Relaxed structures from a DFT study of S at the coincidence interface of Rh(111) with Si-terminated 3C-SiC(111)

They can include metastable forms and reference structures, such as a clean host or a free molecule. Learned potentials proposed many of the starting structures, and made any amorphous part.

A periodic cell (Rh107S), relaxed in r2SCAN:
108
Lattice="11.4019 0 0 0 11.4019 0 0 0 11.4019" pbc="T T T"
Rh 3.803 0.018 -0.001
Rh 11.392 0.017 -0.001
Rh 1.897 1.903 -0.001
Rh 5.696 1.917 -0.001
Rh 9.497 1.917 -0.001
Rh 0.002 3.806 0
Rh 7.597 3.788 -0.001
Rh 1.895 5.676 -0.001
Rh 9.499 5.701 -0.001
Rh 0.008 7.584 0
Rh 7.597 7.575 -0.001
Rh 1.895 9.503 -0.001
Rh 5.672 9.496 -0.001
Rh 9.521 9.497 0
Rh 1.896 0.001 1.899
Rh 5.688 0.031 1.908
Rh 9.507 0.031 1.908
Rh 3.796 1.903 1.902
Rh 7.596 1.916 1.898
Rh 11.398 1.904 1.903
Rh 1.895 3.8 1.907
Rh 5.694 3.801 1.901
Rh 9.5 3.8 1.902
Rh 3.795 5.702 1.903
Rh 7.597 5.701 1.901
Rh 11.399 5.703 1.903
Rh 1.896 7.603 1.899
Rh 5.687 7.589 1.908
Rh 9.507 7.588 1.909
Rh 3.796 9.499 1.898
Rh 7.597 9.497 1.923
Rh 11.398 9.499 1.898
Rh 7.596 0.017 3.793
Rh 1.897 1.903 3.802
Rh 5.693 1.903 3.8
Rh 9.5 1.903 3.8
Rh 3.796 3.803 3.801
Rh 7.597 3.805 3.806
Rh 11.398 3.8 3.8
Rh 1.895 5.703 3.801
Rh 5.693 5.703 3.8
Rh 9.501 5.703 3.802
Rh 3.794 7.603 3.802
Rh 7.598 7.585 3.813
Rh 11.399 7.604 3.802
Rh 1.896 9.501 3.796
Rh 5.698 9.499 3.8
Rh 9.495 9.5 3.8
Rh 0.001 11.401 3.805
Rh 3.791 11.4 3.805
Rh 5.696 0.001 5.7
Rh 9.498 0.001 5.7
Rh 3.794 1.903 5.7
Rh 7.597 1.902 5.7
Rh 11.399 1.903 5.701
Rh 1.895 3.803 5.7
Rh 5.689 3.8 5.7
Rh 9.505 3.8 5.699
Rh 3.795 5.704 5.7
Rh 7.597 5.676 5.699
Rh 11.399 5.702 5.699
Rh 1.896 7.603 5.7
Rh 5.697 7.603 5.7
Rh 9.496 7.604 5.7
Rh 3.8 9.501 5.699
Rh 7.597 9.503 5.7
Rh 11.393 9.501 5.7
Rh 1.896 11.396 5.7
Rh 7.597 0.017 7.607
Rh 1.896 1.903 7.598
Rh 5.694 1.903 7.599
Rh 9.5 1.903 7.6
Rh 3.796 3.801 7.599
Rh 7.596 3.806 7.594
Rh 11.397 3.802 7.6
Rh 1.896 5.703 7.599
Rh 5.693 5.703 7.598
Rh 9.5 5.702 7.599
Rh 3.794 7.604 7.598
Rh 7.597 7.584 7.586
Rh 11.399 7.603 7.598
Rh 1.895 9.501 7.604
Rh 5.699 9.499 7.599
Rh 9.496 9.499 7.6
Rh 0.001 11.4 7.595
Rh 3.791 11.399 7.596
Rh 1.896 0.001 9.5
Rh 5.688 0.031 9.492
Rh 9.504 0.031 9.494
Rh 3.795 1.903 9.498
Rh 7.596 1.917 9.501
Rh 11.398 1.903 9.497
Rh 1.895 3.8 9.493
Rh 5.693 3.801 9.498
Rh 9.499 3.8 9.498
Rh 3.794 5.703 9.497
Rh 7.596 5.701 9.5
Rh 11.398 5.703 9.497
Rh 1.895 7.603 9.501
Rh 5.687 7.588 9.491
Rh 9.506 7.589 9.491
Rh 3.796 9.498 9.502
Rh 7.597 9.495 9.476
Rh 11.397 9.499 9.502
Rh 3.79 3.807 11.4
Rh 5.695 5.701 11.4
Rh 3.782 7.585 11.4
S 7.594 10.821 11.396

A periodic cell (Rh108S), relaxed in r2SCAN:
109
Lattice="11.4019 0 0 0 11.4019 0 0 0 11.4019" pbc="T T T"
Rh 1.93 0 1.936
Rh 5.67 0 1.937
Rh 0.029 1.931 1.929
Rh 3.8 1.91 1.907
Rh 7.569 1.931 1.929
Rh 1.909 3.811 1.905
Rh 5.69 3.811 1.906
Rh 9.5 3.83 1.937
Rh 0.008 5.7 1.907
Rh 3.8 5.7 1.9
Rh 7.592 5.701 1.906
Rh 1.909 7.59 1.905
Rh 5.69 7.591 1.906
Rh 9.5 7.571 1.937
Rh 0.029 9.471 1.929
Rh 3.8 9.493 1.907
Rh 7.569 9.471 1.929
Rh 9.501 0 2.13
Rh 0.036 0 3.829
Rh 3.799 0 3.806
Rh 7.562 0 3.828
Rh 1.909 1.907 3.809
Rh 5.69 1.907 3.81
Rh 9.5 1.939 3.829
Rh 0.005 3.811 3.809
Rh 3.799 3.804 3.802
Rh 7.592 3.812 3.81
Rh 1.903 5.7 3.803
Rh 5.696 5.702 3.803
Rh 9.5 5.701 3.806
Rh 0.005 7.59 3.809
Rh 3.799 7.597 3.802
Rh 7.593 7.591 3.809
Rh 1.909 9.495 3.809
Rh 5.689 9.495 3.809
Rh 9.501 9.463 3.829
Rh 1.905 0.001 5.699
Rh 5.693 0 5.699
Rh 9.5 0 5.699
Rh 0.007 1.909 5.699
Rh 3.8 1.903 5.699
Rh 7.591 1.909 5.699
Rh 1.902 3.804 5.699
Rh 5.696 3.805 5.699
Rh 9.501 3.807 5.699
Rh 0 5.7 5.699
Rh 3.799 5.701 5.699
Rh 7.598 5.702 5.699
Rh 1.903 7.597 5.698
Rh 5.696 7.598 5.699
Rh 9.5 7.595 5.699
Rh 0.007 9.493 5.699
Rh 3.799 9.499 5.699
Rh 7.592 9.493 5.699
Rh 0.037 0 7.57
Rh 3.799 0 7.592
Rh 7.562 0 7.569
Rh 1.909 1.907 7.589
Rh 5.69 1.907 7.589
Rh 9.5 1.939 7.569
Rh 0.006 3.811 7.589
Rh 3.8 3.805 7.596
Rh 7.593 3.811 7.589
Rh 1.903 5.7 7.595
Rh 5.695 5.702 7.595
Rh 9.501 5.701 7.592
Rh 0.006 7.59 7.588
Rh 3.799 7.598 7.596
Rh 7.593 7.591 7.589
Rh 1.909 9.494 7.588
Rh 5.689 9.495 7.589
Rh 9.5 9.463 7.569
Rh 9.499 0 9.268
Rh 1.928 0 9.461
Rh 5.669 0 9.462
Rh 0.029 1.931 9.469
Rh 3.799 1.909 9.491
Rh 7.569 1.931 9.469
Rh 1.909 3.811 9.492
Rh 5.689 3.812 9.493
Rh 9.5 3.831 9.461
Rh 0.007 5.701 9.491
Rh 3.799 5.702 9.498
Rh 7.591 5.702 9.491
Rh 1.909 7.591 9.492
Rh 5.689 7.591 9.493
Rh 9.501 7.572 9.461
Rh 0.03 9.471 9.469
Rh 3.799 9.492 9.491
Rh 7.569 9.471 9.47
Rh 0.231 -0.001 11.401
Rh 3.799 0 11.4
Rh 7.368 0.001 11.399
S 9.5 0 11.4
Rh 1.929 1.939 11.4
Rh 5.67 1.939 11.4
Rh 9.5 2.132 11.4
Rh 0.037 3.83 11.4
Rh 3.8 3.808 11.4
Rh 7.561 3.831 11.4
Rh 1.906 5.701 11.4
Rh 5.693 5.701 11.4
Rh 9.5 5.701 11.4
Rh 0.037 7.571 11.399
Rh 3.799 7.594 11.4
Rh 7.562 7.572 11.4
Rh 9.501 9.27 11.4
Rh 1.929 9.463 11.4
Rh 5.669 9.463 11.4

A periodic cell (Rh107S), relaxed in r2SCAN:
108
Lattice="11.4019 0 0 0 11.4019 0 0 0 11.4019" pbc="T T T"
Rh 0.022 0 0
Rh 3.807 0 0
Rh 1.896 1.903 0
Rh 5.679 1.9 0.001
Rh 9.501 1.923 0
Rh 0.011 3.814 0
Rh 3.791 3.808 0
Rh 7.579 3.794 0.001
Rh 1.92 5.701 0
Rh 5.694 5.701 0
Rh 9.495 5.701 0.001
Rh 0.012 7.586 0.001
Rh 3.79 7.595 0
Rh 7.579 7.608 0.001
Rh 1.895 9.5 0
Rh 5.679 9.502 0.001
Rh 9.502 9.478 0.001
Rh 1.896 0 1.901
Rh 5.681 0 1.899
Rh 9.501 0 1.923
Rh 0.008 1.91 1.909
Rh 3.796 1.903 1.903
Rh 7.565 1.909 1.909
Rh 1.893 3.801 1.904
Rh 5.693 3.801 1.904
Rh 9.499 3.8 1.899
Rh 3.797 5.7 1.909
Rh 7.595 5.7 1.901
Rh 11.396 5.7 1.9
Rh 1.895 7.6 1.904
Rh 5.693 7.6 1.904
Rh 9.5 7.6 1.899
Rh 0.007 9.492 1.909
Rh 3.796 9.499 1.903
Rh 7.565 9.493 1.91
Rh 0.011 0 3.813
Rh 3.791 0 3.807
Rh 7.579 0 3.794
Rh 1.894 1.903 3.802
Rh 5.693 1.903 3.802
Rh 9.498 1.898 3.8
Rh 3.795 3.801 3.802
Rh 7.598 3.806 3.806
Rh 11.394 3.801 3.803
Rh 1.893 5.7 3.803
Rh 5.694 5.702 3.803
Rh 9.498 5.7 3.797
Rh 3.795 7.6 3.802
Rh 7.599 7.595 3.806
Rh 11.394 7.599 3.803
Rh 1.894 9.498 3.802
Rh 5.693 9.498 3.801
Rh 9.499 9.503 3.801
Rh 1.919 -0.001 5.701
Rh 5.694 -0.001 5.701
Rh 9.495 0 5.7
Rh 3.797 1.908 5.701
Rh 7.596 1.901 5.701
Rh 11.395 1.899 5.701
Rh 1.893 3.802 5.701
Rh 5.694 3.803 5.701
Rh 9.498 3.796 5.701
Rh 3.792 5.701 5.701
Rh 7.602 5.702 5.702
Rh 11.395 5.7 5.701
Rh 1.893 7.599 5.701
Rh 5.693 7.599 5.702
Rh 9.498 7.605 5.701
Rh 3.797 9.493 5.7
Rh 7.595 9.501 5.701
Rh 11.395 9.502 5.701
Rh 0.012 0 7.586
Rh 3.792 -0.001 7.596
Rh 7.579 0 7.608
Rh 1.894 1.903 7.6
Rh 5.694 1.903 7.601
Rh 9.499 1.899 7.601
Rh 3.796 3.8 7.601
Rh 7.597 3.806 7.597
Rh 11.394 3.803 7.599
Rh 1.893 5.7 7.6
Rh 5.694 5.701 7.598
Rh 9.498 5.7 7.607
Rh 3.796 7.601 7.601
Rh 7.598 7.596 7.597
Rh 11.395 7.598 7.599
Rh 1.893 9.498 7.6
Rh 5.694 9.498 7.601
Rh 9.5 9.503 7.6
Rh 1.895 -0.001 9.501
Rh 5.678 -0.001 9.502
Rh 9.505 0 9.476
Rh 0.008 1.909 9.492
Rh 3.795 1.903 9.499
Rh 7.565 1.907 9.495
Rh 1.893 3.802 9.498
Rh 5.693 3.801 9.499
Rh 9.499 3.8 9.503
Rh 3.796 5.701 9.494
Rh 7.595 5.701 9.501
Rh 11.395 5.701 9.502
Rh 1.894 7.6 9.498
Rh 5.694 7.601 9.499
Rh 9.5 7.601 9.504
Rh 0.008 9.492 9.493
Rh 3.796 9.498 9.499
Rh 7.565 9.495 9.496
S 8.176 0 11.393

A periodic cell (C36Rh83SSi36), relaxed in r2SCAN with the first 30 atoms held:
156
Lattice="8.0618 4.6545 0 -8.0618 4.6545 0 0 0 25.4217" pbc="T T T"
Si -5.378 3.107 21.382
Si -0.003 3.106 21.382
Si 5.372 3.107 21.382
Si -2.696 4.651 21.382
Si 2.679 4.651 21.382
Si 8.053 4.651 21.382
Si -5.375 6.2 21.382
Si 0 6.201 21.382
Si 5.374 6.201 21.382
C -4.483 4.653 21.872
C 0.892 4.653 21.872
C 6.267 4.653 21.872
C 0.892 1.55 22.005
C -1.796 3.102 22.023
C 3.579 3.101 22.023
C -1.795 6.204 22.005
C 3.579 6.204 22.005
C 0.892 7.756 22.023
Rh -3.145 2.312 23.864
Rh -0.437 2.327 23.864
Rh 2.23 2.311 23.864
Rh -7.18 4.664 23.864
Rh -4.483 4.653 23.932
Rh -1.805 4.665 23.864
Rh 0.892 4.653 23.932
Rh 3.57 4.665 23.864
Rh 6.267 4.653 23.932
Rh -3.124 6.982 23.864
Rh -0.458 6.966 23.864
Rh 2.251 6.982 23.864
Rh 0.893 1.552 0.592
Rh -1.794 6.208 0.592
Rh 3.58 6.208 0.591
Rh -1.798 1.566 0.651
Rh -5.835 3.869 0.654
Rh -3.122 3.878 0.652
Rh -0.46 3.869 0.653
Rh 2.25 3.876 0.653
Rh 4.913 3.869 0.652
Rh -4.486 6.22 0.653
Rh 0.889 6.219 0.652
Rh -0.436 8.531 0.652
Rh -0.448 0.778 2.815
Rh -4.479 3.105 2.812
Rh -1.792 3.105 2.845
Rh 0.895 3.105 2.814
Rh 3.583 3.104 2.847
Rh -5.825 5.432 2.816
Rh -3.135 5.436 2.815
Rh -0.45 5.436 2.815
Rh 2.24 5.434 2.816
Rh 4.925 5.433 2.813
Rh -1.793 7.761 2.812
Rh 0.894 7.762 2.847
Rh -3.128 2.338 5.003
Rh -0.449 2.329 5.017
Rh 2.237 2.333 5.015
Rh -7.164 4.665 5.022
Rh -4.478 4.66 5.017
Rh -1.789 4.662 5.012
Rh 0.894 4.656 5.013
Rh 3.588 4.66 5.014
Rh 6.269 4.66 5.017
Rh -3.137 6.985 5.016
Rh -0.45 6.99 5.015
Rh 2.241 6.986 5.01
Rh 0.896 1.548 7.213
Rh -1.78 1.551 7.21
Rh -5.824 3.89 7.203
Rh -3.133 3.884 7.203
Rh -0.452 3.89 7.196
Rh 2.237 3.877 7.19
Rh 4.923 3.895 7.216
Rh -4.475 6.21 7.206
Rh -1.805 6.223 7.202
Rh 0.904 6.215 7.175
Rh 3.608 6.227 7.185
Rh -0.461 8.532 7.207
Rh 2.27 5.454 9.316
Rh -0.457 0.765 9.418
Rh -4.465 3.13 9.383
Rh -1.788 3.093 9.388
Rh 0.885 3.091 9.402
Rh 3.581 3.093 9.386
Rh -5.811 5.421 9.4
Rh -3.147 5.43 9.4
Rh -0.47 5.425 9.364
Rh 4.939 5.429 9.418
Rh -1.799 7.775 9.421
Rh 0.881 7.78 9.364
S 1.038 4.997 11.167
Rh -3.134 2.304 11.592
Rh 2.248 2.263 11.583
Rh -0.439 2.379 11.603
Rh -7.203 4.648 11.588
Rh -1.863 4.627 11.586
Rh 3.444 4.628 11.622
Rh -0.388 6.866 11.626
Rh -3.123 7.016 11.591
Rh 2.27 7.042 11.57
Rh 6.261 4.649 11.745
Rh -4.482 4.662 11.696
Si -2.722 1.599 13.81
Si 2.653 1.591 13.815
Si -0.034 3.055 13.824
Si -8.012 4.654 13.81
Si -2.643 4.65 13.816
Si -2.724 7.706 13.811
Si 2.654 7.71 13.811
Si 2.736 4.646 13.861
Si -0.042 6.251 13.868
C -4.487 4.65 14.366
C 0.888 4.653 14.372
C 6.262 4.652 14.351
C 0.888 1.547 14.514
C -1.801 3.1 14.516
C 3.578 3.092 14.523
C -1.808 6.203 14.523
C 3.578 6.206 14.516
C 0.89 7.76 14.52
Si -4.486 4.651 16.327
Si 0.889 4.651 16.319
Si 6.264 4.652 16.32
Si 0.89 1.549 16.377
Si -1.799 3.102 16.378
Si 3.576 3.096 16.384
Si -1.802 6.202 16.384
Si 3.577 6.206 16.379
Si 0.892 7.757 16.382
C -0.908 1.538 16.972
C -3.595 3.112 16.978
C 1.779 3.11 16.979
C -6.264 4.654 16.979
C -0.891 4.652 16.979
C 4.485 4.652 16.973
C -3.597 6.191 16.982
C 1.78 6.194 16.977
C -0.909 7.766 16.974
Si -0.906 1.541 18.865
Si -3.593 3.109 18.868
Si 1.781 3.107 18.867
Si -6.266 4.653 18.869
Si -0.893 4.652 18.867
Si 4.483 4.653 18.866
Si -3.593 6.195 18.871
Si 1.782 6.196 18.866
Si -0.906 7.763 18.866
C -2.699 1.562 19.478
C 2.675 1.562 19.481
C -0.014 3.088 19.479
C -8.053 4.652 19.479
C -2.678 4.651 19.481
C 2.697 4.651 19.479
C -0.012 6.217 19.479
C -2.701 7.743 19.479
C 2.674 7.744 19.48

A periodic cell (C36Rh83SSi36), relaxed in r2SCAN with the first 30 atoms held:
156
Lattice="8.0618 4.6545 0 -8.0618 4.6545 0 0 0 25.4217" pbc="T T T"
Si -5.378 3.107 21.382
Si -0.003 3.106 21.382
Si 5.372 3.107 21.382
Si -2.696 4.651 21.382
Si 2.679 4.651 21.382
Si 8.053 4.651 21.382
Si -5.375 6.2 21.382
Si 0 6.201 21.382
Si 5.374 6.201 21.382
C -4.483 4.653 21.872
C 0.892 4.653 21.872
C 6.267 4.653 21.872
C 0.892 1.55 22.005
C -1.796 3.102 22.023
C 3.579 3.101 22.023
C -1.795 6.204 22.005
C 3.579 6.204 22.005
C 0.892 7.756 22.023
Rh -3.145 2.312 23.864
Rh -0.437 2.327 23.864
Rh 2.23 2.311 23.864
Rh -7.18 4.664 23.864
Rh -4.483 4.653 23.932
Rh -1.805 4.665 23.864
Rh 0.892 4.653 23.932
Rh 3.57 4.665 23.864
Rh 6.267 4.653 23.932
Rh -3.124 6.982 23.864
Rh -0.458 6.966 23.864
Rh 2.251 6.982 23.864
Rh 0.885 1.554 0.594
Rh -1.802 6.209 0.594
Rh 3.572 6.209 0.594
Rh -1.808 1.568 0.656
Rh -5.844 3.872 0.654
Rh -3.131 3.877 0.657
Rh -0.47 3.871 0.656
Rh 2.242 3.879 0.657
Rh 4.906 3.87 0.655
Rh -4.495 6.221 0.654
Rh 0.881 6.221 0.655
Rh -0.447 8.532 0.657
Rh -0.465 0.783 2.816
Rh -4.495 3.109 2.816
Rh 0.878 3.108 2.818
Rh 3.563 3.11 2.847
Rh -5.842 5.437 2.822
Rh -3.152 5.436 2.817
Rh -0.467 5.436 2.82
Rh 2.224 5.442 2.83
Rh 4.907 5.437 2.82
Rh -1.813 7.759 2.829
Rh 0.875 7.762 2.846
Rh -1.805 3.106 2.859
Rh -3.166 2.338 5.019
Rh -0.472 2.334 5.025
Rh 2.211 2.335 5.022
Rh -7.188 4.667 5.019
Rh -4.507 4.664 5.02
Rh -1.817 4.669 5.02
Rh 0.869 4.656 5.023
Rh 3.563 4.662 5.029
Rh 6.25 4.667 5.022
Rh -3.157 6.992 5.016
Rh -0.471 6.991 5.027
Rh 2.215 6.985 5.015
Rh -1.818 1.57 7.209
Rh 0.873 1.556 7.244
Rh -5.863 3.908 7.195
Rh -3.18 3.888 7.197
Rh -0.486 3.897 7.215
Rh 2.197 3.871 7.216
Rh 4.903 3.894 7.212
Rh -4.519 6.212 7.196
Rh -1.815 6.224 7.223
Rh 0.883 6.204 7.205
Rh 3.551 6.21 7.225
Rh -0.474 8.55 7.213
Rh 0.852 7.748 9.348
Rh -0.502 0.788 9.392
Rh -4.545 3.141 9.391
Rh -1.827 3.12 9.373
Rh 0.845 3.127 9.399
Rh 3.554 3.13 9.355
Rh -3.178 5.442 9.393
Rh 2.216 5.428 9.411
Rh 4.906 5.436 9.417
Rh -0.458 5.451 9.411
Rh -1.819 7.779 9.408
S -5.344 5.224 10.14
Rh -7.218 4.668 11.514
Rh -3.143 2.333 11.595
Rh 2.236 2.345 11.574
Rh -0.466 2.364 11.57
Rh -1.831 4.661 11.586
Rh 3.536 4.671 11.582
Rh -3.13 7.033 11.59
Rh -0.466 6.981 11.584
Rh 2.213 6.997 11.588
Rh 0.87 4.674 11.723
Rh 6.255 4.673 11.725
Rh -4.514 4.674 12.141
Si -2.702 1.592 13.798
Si 2.676 1.603 13.848
Si -0.007 3.048 13.796
Si -7.99 4.649 13.778
Si -2.601 4.645 13.847
Si 2.752 4.648 13.807
Si -0.013 6.248 13.797
Si -2.7 7.703 13.806
Si 2.674 7.693 13.844
C 6.287 4.648 14.344
C -4.452 4.642 14.426
C 0.908 4.648 14.353
C 0.907 1.543 14.502
C -1.769 3.088 14.506
C 3.6 3.104 14.513
C -1.772 6.204 14.51
C 3.6 6.193 14.51
C 0.904 7.754 14.499
Si -4.465 4.647 16.335
Si 0.904 4.65 16.317
Si 6.281 4.65 16.314
Si 0.904 1.544 16.367
Si -1.78 3.094 16.373
Si 3.594 3.1 16.376
Si -1.781 6.203 16.374
Si 3.595 6.199 16.374
Si 0.903 7.754 16.367
C -0.892 1.534 16.971
C -3.577 3.105 16.977
C 1.793 3.108 16.968
C -6.25 4.649 16.972
C -0.876 4.649 16.97
C 4.502 4.65 16.972
C -3.578 6.192 16.977
C 1.793 6.191 16.967
C -0.894 7.765 16.969
Si -0.896 1.539 18.864
Si -3.582 3.105 18.867
Si 1.79 3.106 18.862
Si -6.259 4.651 18.863
Si -0.883 4.651 18.863
Si 4.492 4.651 18.865
Si -3.583 6.196 18.866
Si 1.791 6.195 18.861
Si -0.897 7.762 18.863
C -2.69 1.56 19.479
C 2.683 1.561 19.477
C -0.005 3.087 19.476
C -8.045 4.65 19.478
C -2.67 4.65 19.478
C 2.704 4.65 19.475
C -0.004 6.216 19.475
C -2.692 7.743 19.478
C 2.682 7.742 19.477

A periodic cell (C36Rh83SSi36), relaxed in r2SCAN with the first 30 atoms held:
156
Lattice="8.0618 4.6545 0 -8.0618 4.6545 0 0 0 25.4217" pbc="T T T"
Si -5.378 3.107 21.382
Si -0.003 3.106 21.382
Si 5.372 3.107 21.382
Si -2.696 4.651 21.382
Si 2.679 4.651 21.382
Si 8.053 4.651 21.382
Si -5.375 6.2 21.382
Si 0 6.201 21.382
Si 5.374 6.201 21.382
C -4.483 4.653 21.872
C 0.892 4.653 21.872
C 6.267 4.653 21.872
C 0.892 1.55 22.005
C -1.796 3.102 22.023
C 3.579 3.101 22.023
C -1.795 6.204 22.005
C 3.579 6.204 22.005
C 0.892 7.756 22.023
Rh -3.145 2.312 23.864
Rh -0.437 2.327 23.864
Rh 2.23 2.311 23.864
Rh -7.18 4.664 23.864
Rh -4.483 4.653 23.932
Rh -1.805 4.665 23.864
Rh 0.892 4.653 23.932
Rh 3.57 4.665 23.864
Rh 6.267 4.653 23.932
Rh -3.124 6.982 23.864
Rh -0.458 6.966 23.864
Rh 2.251 6.982 23.864
Rh 0.888 1.558 0.594
Rh -1.8 6.213 0.595
Rh 3.575 6.212 0.595
Rh -1.804 1.57 0.656
Rh -5.841 3.875 0.655
Rh -3.128 3.882 0.657
Rh -0.465 3.874 0.658
Rh 2.246 3.882 0.66
Rh 4.909 3.874 0.658
Rh -4.491 6.224 0.657
Rh 0.883 6.224 0.656
Rh -0.442 8.537 0.659
Rh -0.459 0.789 2.827
Rh -4.491 3.114 2.817
Rh 0.884 3.113 2.823
Rh -5.836 5.443 2.823
Rh -3.145 5.443 2.825
Rh -0.461 5.442 2.821
Rh 2.228 5.444 2.826
Rh 4.914 5.443 2.823
Rh -1.803 7.768 2.823
Rh -1.803 3.113 2.853
Rh 3.572 3.114 2.852
Rh 0.882 7.769 2.852
Rh -3.156 2.348 5.021
Rh -0.462 2.342 5.029
Rh 2.225 2.349 5.027
Rh -7.179 4.676 5.025
Rh -4.494 4.673 5.029
Rh -1.808 4.676 5.021
Rh 0.879 4.671 5.028
Rh 3.566 4.676 5.035
Rh 6.25 4.671 5.031
Rh -3.153 6.997 5.028
Rh -0.468 6.998 5.028
Rh 2.222 6.992 5.015
Rh -1.804 1.58 7.209
Rh 0.879 1.572 7.223
Rh -5.846 3.902 7.197
Rh -3.164 3.902 7.213
Rh -0.473 3.913 7.211
Rh 2.212 3.893 7.22
Rh 4.908 3.91 7.211
Rh -4.492 6.227 7.226
Rh -1.809 6.229 7.233
Rh 0.888 6.22 7.216
Rh 3.565 6.229 7.23
Rh -0.467 8.553 7.21
Rh -0.499 0.794 9.393
Rh -4.501 3.142 9.404
Rh -1.822 3.143 9.377
Rh 0.875 3.163 9.423
Rh 3.582 3.152 9.405
Rh -5.799 5.43 9.428
Rh -3.155 5.452 9.432
Rh -0.456 5.457 9.427
Rh 2.217 5.458 9.433
Rh 4.926 5.468 9.409
Rh -1.811 7.805 9.396
Rh 0.881 7.771 9.363
S 1.862 2.078 11.269
Rh -3.16 2.364 11.598
Rh -0.469 2.4 11.616
Rh -7.276 4.649 11.57
Rh -1.878 4.675 11.585
Rh 3.539 4.733 11.582
Rh -0.478 7.012 11.594
Rh -3.095 7.059 11.56
Rh 2.223 7.075 11.581
Rh 6.214 4.705 11.687
Rh 0.869 4.757 11.787
Rh -4.608 4.904 12.031
Si -2.71 1.586 13.794
Si -0.045 3.058 13.823
Si -8.014 4.629 13.793
Si -2.61 4.638 13.819
Si 2.741 4.663 13.795
Si -0.032 6.254 13.796
Si -2.688 7.705 13.781
Si 2.658 7.679 13.814
Si -5.348 6.177 13.931
C 0.895 4.645 14.344
C -4.447 4.593 14.406
C 6.276 4.645 14.367
C 0.922 1.544 14.464
C -1.788 3.085 14.523
C 3.582 3.082 14.454
C -1.789 6.198 14.509
C 3.59 6.187 14.512
C 0.897 7.747 14.511
Si -4.468 4.631 16.349
Si 0.897 4.65 16.314
Si 6.275 4.643 16.314
Si 0.904 1.543 16.356
Si -1.788 3.092 16.379
Si 3.585 3.093 16.353
Si -1.786 6.199 16.369
Si 3.586 6.193 16.371
Si 0.896 7.746 16.371
C -0.891 1.53 16.962
C -3.583 3.095 16.982
C 1.789 3.106 16.955
C -6.255 4.646 16.966
C -0.881 4.647 16.968
C 4.492 4.64 16.96
C -3.587 6.188 16.964
C 1.788 6.186 16.968
C -0.9 7.759 16.973
Si -0.895 1.536 18.86
Si -3.586 3.1 18.871
Si 1.788 3.104 18.858
Si -6.263 4.649 18.864
Si -0.886 4.649 18.863
Si 4.487 4.644 18.859
Si -3.587 6.194 18.863
Si 1.787 6.191 18.863
Si -0.9 7.758 18.864
C -2.691 1.554 19.472
C 2.68 1.559 19.472
C -0.007 3.085 19.472
C -8.047 4.647 19.476
C -2.673 4.648 19.474
C 2.701 4.647 19.473
C -0.007 6.213 19.476
C -2.695 7.739 19.475
C 2.678 7.74 19.475
